Relaxed structures from a DFT study of atomic H adsorbed on Ir(111) precovered with 6.8 Cl per nm²

They can include metastable forms and reference structures, such as a clean host or a free molecule. Learned potentials proposed many of the starting structures, and made any amorphous part.

A slab (Cl7HIr96), relaxed in rev-vdW-DF2 with the first 64 atoms held:
104
Lattice="10.9144 0 0 -5.4572 9.4522 0 0 0 27.5" pbc="T T F"
Ir 1.364 0.788 6
Ir 4.093 0.788 6
Ir 6.822 0.788 6
Ir 9.55 0.788 6
Ir 0 3.151 6
Ir 2.729 3.151 6
Ir 5.457 3.151 6
Ir 8.186 3.151 6
Ir -1.364 5.514 6
Ir 1.364 5.514 6
Ir 4.093 5.514 6
Ir 6.822 5.514 6
Ir -2.729 7.877 6
Ir 0 7.877 6
Ir 2.729 7.877 6
Ir 5.457 7.877 6
Ir 0 0 8.228
Ir 2.729 0 8.228
Ir 5.457 0 8.228
Ir 8.186 0 8.228
Ir -1.364 2.363 8.228
Ir 1.364 2.363 8.228
Ir 4.093 2.363 8.228
Ir 6.822 2.363 8.228
Ir -2.729 4.726 8.228
Ir 0 4.726 8.228
Ir 2.729 4.726 8.228
Ir 5.457 4.726 8.228
Ir -4.093 7.089 8.228
Ir -1.364 7.089 8.228
Ir 1.364 7.089 8.228
Ir 4.093 7.089 8.228
Ir 0 1.575 10.456
Ir 2.729 1.575 10.456
Ir 5.457 1.575 10.456
Ir 8.186 1.575 10.456
Ir -1.364 3.938 10.456
Ir 1.364 3.938 10.456
Ir 4.093 3.938 10.456
Ir 6.822 3.938 10.456
Ir -2.729 6.301 10.456
Ir 0 6.301 10.456
Ir 2.729 6.301 10.456
Ir 5.457 6.301 10.456
Ir -4.093 8.665 10.456
Ir -1.364 8.665 10.456
Ir 1.364 8.665 10.456
Ir 4.093 8.665 10.456
Ir 1.364 0.788 12.684
Ir 4.093 0.788 12.684
Ir 6.822 0.788 12.684
Ir 9.55 0.788 12.684
Ir 0 3.151 12.684
Ir 2.729 3.151 12.684
Ir 5.457 3.151 12.684
Ir 8.186 3.151 12.684
Ir -1.364 5.514 12.684
Ir 1.364 5.514 12.684
Ir 4.093 5.514 12.684
Ir 6.822 5.514 12.684
Ir -2.729 7.877 12.684
Ir 0 7.877 12.684
Ir 2.729 7.877 12.684
Ir 5.457 7.877 12.684
Ir 5.46 0.011 14.905
Ir 8.163 0.013 14.946
Ir -1.345 2.349 14.906
Ir 1.363 2.373 14.906
Ir 6.814 2.355 14.905
Ir -2.728 4.737 14.902
Ir 2.719 4.723 14.906
Ir 5.478 4.718 14.909
Ir -1.373 7.083 14.902
Ir 1.386 7.079 14.906
Ir 4.094 7.093 14.886
Ir -2.711 9.439 14.909
Ir 5.455 9.449 14.886
Ir 4.08 2.371 14.96
Ir -0.013 4.733 14.955
Ir 6.805 7.099 14.955
Ir 8.191 1.546 17.09
Ir -0.017 1.575 17.059
Ir 2.743 1.585 17.081
Ir -1.349 3.948 17.077
Ir 4.092 3.921 17.081
Ir 6.807 3.945 17.054
Ir -0.001 6.283 17.077
Ir 2.72 6.316 17.059
Ir 5.467 6.318 17.08
Ir -4.102 8.648 17.08
Ir -1.378 8.674 17.054
Ir 1.392 8.675 17.09
Ir 4.088 8.667 17.132
Ir 5.448 1.581 17.159
Ir 1.355 3.944 17.157
Ir -2.74 6.308 17.157
H 4.073 8.676 18.733
Cl 1.377 0.753 19
Cl 8.23 3.124 18.985
Cl 4.13 5.52 19
Cl 0.045 7.852 18.985
Cl 5.254 1.693 19.475
Cl 1.172 4.049 19.473
Cl -2.911 6.407 19.475

A slab (Cl7HIr96), relaxed in rev-vdW-DF2 with the first 64 atoms held:
104
Lattice="10.9144 0 0 -5.4572 9.4522 0 0 0 27.5" pbc="T T F"
Ir 1.364 0.788 6
Ir 4.093 0.788 6
Ir 6.822 0.788 6
Ir 9.55 0.788 6
Ir 0 3.151 6
Ir 2.729 3.151 6
Ir 5.457 3.151 6
Ir 8.186 3.151 6
Ir -1.364 5.514 6
Ir 1.364 5.514 6
Ir 4.093 5.514 6
Ir 6.822 5.514 6
Ir -2.729 7.877 6
Ir 0 7.877 6
Ir 2.729 7.877 6
Ir 5.457 7.877 6
Ir 0 0 8.228
Ir 2.729 0 8.228
Ir 5.457 0 8.228
Ir 8.186 0 8.228
Ir -1.364 2.363 8.228
Ir 1.364 2.363 8.228
Ir 4.093 2.363 8.228
Ir 6.822 2.363 8.228
Ir -2.729 4.726 8.228
Ir 0 4.726 8.228
Ir 2.729 4.726 8.228
Ir 5.457 4.726 8.228
Ir -4.093 7.089 8.228
Ir -1.364 7.089 8.228
Ir 1.364 7.089 8.228
Ir 4.093 7.089 8.228
Ir 0 1.575 10.456
Ir 2.729 1.575 10.456
Ir 5.457 1.575 10.456
Ir 8.186 1.575 10.456
Ir -1.364 3.938 10.456
Ir 1.364 3.938 10.456
Ir 4.093 3.938 10.456
Ir 6.822 3.938 10.456
Ir -2.729 6.301 10.456
Ir 0 6.301 10.456
Ir 2.729 6.301 10.456
Ir 5.457 6.301 10.456
Ir -4.093 8.665 10.456
Ir -1.364 8.665 10.456
Ir 1.364 8.665 10.456
Ir 4.093 8.665 10.456
Ir 1.364 0.788 12.684
Ir 4.093 0.788 12.684
Ir 6.822 0.788 12.684
Ir 9.55 0.788 12.684
Ir 0 3.151 12.684
Ir 2.729 3.151 12.684
Ir 5.457 3.151 12.684
Ir 8.186 3.151 12.684
Ir -1.364 5.514 12.684
Ir 1.364 5.514 12.684
Ir 4.093 5.514 12.684
Ir 6.822 5.514 12.684
Ir -2.729 7.877 12.684
Ir 0 7.877 12.684
Ir 2.729 7.877 12.684
Ir 5.457 7.877 12.684
Ir 2.735 0.01 14.883
Ir 1.369 2.361 14.865
Ir 6.832 2.37 14.911
Ir -2.727 4.726 14.935
Ir 0.007 4.726 14.867
Ir 2.735 4.726 14.87
Ir 5.462 4.713 14.904
Ir -1.347 7.084 14.884
Ir 4.084 7.096 14.913
Ir 6.824 7.082 14.867
Ir -5.449 9.443 14.936
Ir -0.009 9.439 14.919
Ir 2.743 9.444 14.915
Ir 4.11 2.356 14.965
Ir 9.549 2.351 14.973
Ir 1.379 7.097 14.99
Ir 1.373 3.929 17.003
Ir -2.744 6.289 17.04
Ir 5.486 6.303 17.029
Ir -4.095 8.649 17.046
Ir 0.025 1.587 17.111
Ir 2.736 1.592 17.103
Ir 5.441 1.583 17.089
Ir 8.223 1.594 17.097
Ir -1.333 3.931 17.106
Ir 4.094 3.927 17.094
Ir -0.004 6.266 17.098
Ir -1.348 8.673 17.079
Ir 4.139 8.661 17.141
Ir 6.832 3.95 17.152
Ir 2.744 6.262 17.181
Ir 1.361 8.643 17.162
H 1.865 7.372 18.267
Cl 6.803 0.832 19.017
Cl -2.728 7.884 19.001
Cl 1.391 1.748 19.15
Cl -0.558 5.031 19.159
Cl 3.501 5.044 19.162
Cl 6.85 4.144 19.465
Cl 4.323 8.594 19.462

A slab (Cl7HIr96), relaxed in rev-vdW-DF2 with the first 64 atoms held:
104
Lattice="10.9144 0 0 -5.4572 9.4522 0 0 0 27.5" pbc="T T F"
Ir 1.364 0.788 6
Ir 4.093 0.788 6
Ir 6.822 0.788 6
Ir 9.55 0.788 6
Ir 0 3.151 6
Ir 2.729 3.151 6
Ir 5.457 3.151 6
Ir 8.186 3.151 6
Ir -1.364 5.514 6
Ir 1.364 5.514 6
Ir 4.093 5.514 6
Ir 6.822 5.514 6
Ir -2.729 7.877 6
Ir 0 7.877 6
Ir 2.729 7.877 6
Ir 5.457 7.877 6
Ir 0 0 8.228
Ir 2.729 0 8.228
Ir 5.457 0 8.228
Ir 8.186 0 8.228
Ir -1.364 2.363 8.228
Ir 1.364 2.363 8.228
Ir 4.093 2.363 8.228
Ir 6.822 2.363 8.228
Ir -2.729 4.726 8.228
Ir 0 4.726 8.228
Ir 2.729 4.726 8.228
Ir 5.457 4.726 8.228
Ir -4.093 7.089 8.228
Ir -1.364 7.089 8.228
Ir 1.364 7.089 8.228
Ir 4.093 7.089 8.228
Ir 0 1.575 10.456
Ir 2.729 1.575 10.456
Ir 5.457 1.575 10.456
Ir 8.186 1.575 10.456
Ir -1.364 3.938 10.456
Ir 1.364 3.938 10.456
Ir 4.093 3.938 10.456
Ir 6.822 3.938 10.456
Ir -2.729 6.301 10.456
Ir 0 6.301 10.456
Ir 2.729 6.301 10.456
Ir 5.457 6.301 10.456
Ir -4.093 8.665 10.456
Ir -1.364 8.665 10.456
Ir 1.364 8.665 10.456
Ir 4.093 8.665 10.456
Ir 1.364 0.788 12.684
Ir 4.093 0.788 12.684
Ir 6.822 0.788 12.684
Ir 9.55 0.788 12.684
Ir 0 3.151 12.684
Ir 2.729 3.151 12.684
Ir 5.457 3.151 12.684
Ir 8.186 3.151 12.684
Ir -1.364 5.514 12.684
Ir 1.364 5.514 12.684
Ir 4.093 5.514 12.684
Ir 6.822 5.514 12.684
Ir -2.729 7.877 12.684
Ir 0 7.877 12.684
Ir 2.729 7.877 12.684
Ir 5.457 7.877 12.684
Ir 8.193 0.017 14.91
Ir 1.385 2.343 14.904
Ir 6.8 2.348 14.897
Ir -1.351 2.358 14.882
Ir 4.094 2.378 14.901
Ir -2.722 4.731 14.881
Ir -0.009 4.717 14.918
Ir 2.71 4.719 14.928
Ir 5.476 4.719 14.907
Ir -1.372 7.114 14.905
Ir 1.351 7.066 14.929
Ir 4.1 7.087 14.888
Ir -2.744 9.438 14.897
Ir 0.02 9.435 14.903
Ir 6.813 7.082 14.968
Ir 5.448 9.441 14.969
Ir 2.741 1.578 17.043
Ir -1.365 3.933 17.017
Ir -1.352 8.661 17.049
Ir 0.022 1.569 17.096
Ir 5.479 1.578 17.07
Ir 8.19 1.566 17.065
Ir 4.122 3.922 17.101
Ir 6.825 3.93 17.057
Ir -2.715 6.311 17.104
Ir 2.726 6.29 17.054
Ir 5.479 6.277 17.099
Ir 1.38 8.678 17.09
Ir 4.088 8.679 17.108
Ir 1.385 3.889 17.166
Ir -0.024 6.327 17.167
Ir -4.108 8.649 17.168
H 1.335 5.498 18.107
Cl 4.173 0.814 19.018
Cl 8.04 3.062 19.037
Cl 4.548 5.216 19.138
Cl 2.697 8.435 19.147
Cl 0.653 2.705 19.185
Cl -1.413 6.291 19.19
Cl -4.213 8.58 19.485

A slab (Cl7HIr96), relaxed in rev-vdW-DF2 with the first 64 atoms held:
104
Lattice="10.9144 0 0 -5.4572 9.4522 0 0 0 27.5" pbc="T T F"
Ir 1.364 0.788 6
Ir 4.093 0.788 6
Ir 6.822 0.788 6
Ir 9.55 0.788 6
Ir 0 3.151 6
Ir 2.729 3.151 6
Ir 5.457 3.151 6
Ir 8.186 3.151 6
Ir -1.364 5.514 6
Ir 1.364 5.514 6
Ir 4.093 5.514 6
Ir 6.822 5.514 6
Ir -2.729 7.877 6
Ir 0 7.877 6
Ir 2.729 7.877 6
Ir 5.457 7.877 6
Ir 0 0 8.228
Ir 2.729 0 8.228
Ir 5.457 0 8.228
Ir 8.186 0 8.228
Ir -1.364 2.363 8.228
Ir 1.364 2.363 8.228
Ir 4.093 2.363 8.228
Ir 6.822 2.363 8.228
Ir -2.729 4.726 8.228
Ir 0 4.726 8.228
Ir 2.729 4.726 8.228
Ir 5.457 4.726 8.228
Ir -4.093 7.089 8.228
Ir -1.364 7.089 8.228
Ir 1.364 7.089 8.228
Ir 4.093 7.089 8.228
Ir 0 1.575 10.456
Ir 2.729 1.575 10.456
Ir 5.457 1.575 10.456
Ir 8.186 1.575 10.456
Ir -1.364 3.938 10.456
Ir 1.364 3.938 10.456
Ir 4.093 3.938 10.456
Ir 6.822 3.938 10.456
Ir -2.729 6.301 10.456
Ir 0 6.301 10.456
Ir 2.729 6.301 10.456
Ir 5.457 6.301 10.456
Ir -4.093 8.665 10.456
Ir -1.364 8.665 10.456
Ir 1.364 8.665 10.456
Ir 4.093 8.665 10.456
Ir 1.364 0.788 12.684
Ir 4.093 0.788 12.684
Ir 6.822 0.788 12.684
Ir 9.55 0.788 12.684
Ir 0 3.151 12.684
Ir 2.729 3.151 12.684
Ir 5.457 3.151 12.684
Ir 8.186 3.151 12.684
Ir -1.364 5.514 12.684
Ir 1.364 5.514 12.684
Ir 4.093 5.514 12.684
Ir 6.822 5.514 12.684
Ir -2.729 7.877 12.684
Ir 0 7.877 12.684
Ir 2.729 7.877 12.684
Ir 5.457 7.877 12.684
Ir 0.015 -0.001 14.944
Ir 2.721 0.022 14.911
Ir 4.118 2.348 14.901
Ir 1.353 2.351 14.896
Ir 6.837 2.378 14.918
Ir -2.722 4.723 14.891
Ir 0.029 4.709 14.905
Ir 2.733 4.741 14.896
Ir 5.434 4.722 14.911
Ir -1.359 7.085 14.891
Ir 4.101 7.077 14.944
Ir 6.819 7.09 14.892
Ir -0.006 9.431 14.918
Ir 2.744 9.443 14.896
Ir 9.547 2.354 14.967
Ir 1.371 7.096 14.967
Ir 1.363 3.939 17.043
Ir -2.726 6.3 16.999
Ir 2.738 1.565 17.056
Ir 5.456 1.576 17.066
Ir 8.204 1.591 17.092
Ir -1.35 3.935 17.098
Ir 4.107 3.935 17.056
Ir 6.82 3.933 17.104
Ir 0.01 6.291 17.098
Ir 5.454 6.287 17.101
Ir 1.36 8.641 17.092
Ir -4.082 8.674 17.101
Ir -1.361 8.668 17.104
Ir 4.111 8.654 17.092
Ir -0.009 1.566 17.179
Ir 2.731 6.314 17.179
H 4.143 8.636 18.689
Cl 6.804 0.797 19.023
Cl 2.811 3.103 18.982
Cl -0.872 5.229 19.125
Cl 6.339 5.216 19.133
Cl -2.713 8.443 19.133
Cl -0.074 1.613 19.498
Cl 2.658 6.348 19.498

A slab (Cl7HIr96), relaxed in rev-vdW-DF2 with the first 64 atoms held:
104
Lattice="10.9144 0 0 -5.4572 9.4522 0 0 0 27.5" pbc="T T F"
Ir 1.364 0.788 6
Ir 4.093 0.788 6
Ir 6.822 0.788 6
Ir 9.55 0.788 6
Ir 0 3.151 6
Ir 2.729 3.151 6
Ir 5.457 3.151 6
Ir 8.186 3.151 6
Ir -1.364 5.514 6
Ir 1.364 5.514 6
Ir 4.093 5.514 6
Ir 6.822 5.514 6
Ir -2.729 7.877 6
Ir 0 7.877 6
Ir 2.729 7.877 6
Ir 5.457 7.877 6
Ir 0 0 8.228
Ir 2.729 0 8.228
Ir 5.457 0 8.228
Ir 8.186 0 8.228
Ir -1.364 2.363 8.228
Ir 1.364 2.363 8.228
Ir 4.093 2.363 8.228
Ir 6.822 2.363 8.228
Ir -2.729 4.726 8.228
Ir 0 4.726 8.228
Ir 2.729 4.726 8.228
Ir 5.457 4.726 8.228
Ir -4.093 7.089 8.228
Ir -1.364 7.089 8.228
Ir 1.364 7.089 8.228
Ir 4.093 7.089 8.228
Ir 0 1.575 10.456
Ir 2.729 1.575 10.456
Ir 5.457 1.575 10.456
Ir 8.186 1.575 10.456
Ir -1.364 3.938 10.456
Ir 1.364 3.938 10.456
Ir 4.093 3.938 10.456
Ir 6.822 3.938 10.456
Ir -2.729 6.301 10.456
Ir 0 6.301 10.456
Ir 2.729 6.301 10.456
Ir 5.457 6.301 10.456
Ir -4.093 8.665 10.456
Ir -1.364 8.665 10.456
Ir 1.364 8.665 10.456
Ir 4.093 8.665 10.456
Ir 1.364 0.788 12.684
Ir 4.093 0.788 12.684
Ir 6.822 0.788 12.684
Ir 9.55 0.788 12.684
Ir 0 3.151 12.684
Ir 2.729 3.151 12.684
Ir 5.457 3.151 12.684
Ir 8.186 3.151 12.684
Ir -1.364 5.514 12.684
Ir 1.364 5.514 12.684
Ir 4.093 5.514 12.684
Ir 6.822 5.514 12.684
Ir -2.729 7.877 12.684
Ir 0 7.877 12.684
Ir 2.729 7.877 12.684
Ir 5.457 7.877 12.684
Ir -1.358 2.373 14.904
Ir 4.096 2.357 14.872
Ir -2.718 4.72 14.897
Ir -0.005 4.715 14.903
Ir 2.728 4.724 14.87
Ir 5.466 4.726 14.872
Ir -4.088 7.098 14.905
Ir 1.37 7.097 14.9
Ir -5.445 9.449 14.898
Ir -2.736 9.446 14.906
Ir 0.011 9.446 14.895
Ir 2.725 9.443 14.903
Ir 1.372 2.357 14.974
Ir 6.832 2.357 14.964
Ir -1.355 7.084 14.974
Ir 4.101 7.087 14.964
Ir 4.116 3.937 17.036
Ir 0.01 1.573 17.11
Ir 2.752 1.584 17.12
Ir 5.487 1.598 17.084
Ir 8.167 1.582 17.076
Ir 1.394 3.932 17.114
Ir 6.811 3.905 17.086
Ir -2.701 6.306 17.081
Ir -0.008 6.31 17.076
Ir 2.771 6.294 17.083
Ir 5.435 6.295 17.086
Ir -4.075 8.639 17.149
Ir -1.349 8.634 17.082
Ir 4.101 8.628 17.081
Ir -1.368 3.944 17.154
Ir 1.374 8.655 17.155
H 1.369 2.315 18.143
Cl 4.14 0.85 19.003
Cl 9.528 0.766 18.967
Cl 1.452 5.502 19
Cl 6.744 5.46 18.987
Cl -1.357 3.95 19.485
Cl -4.068 8.644 19.482
Cl 1.365 8.647 19.488
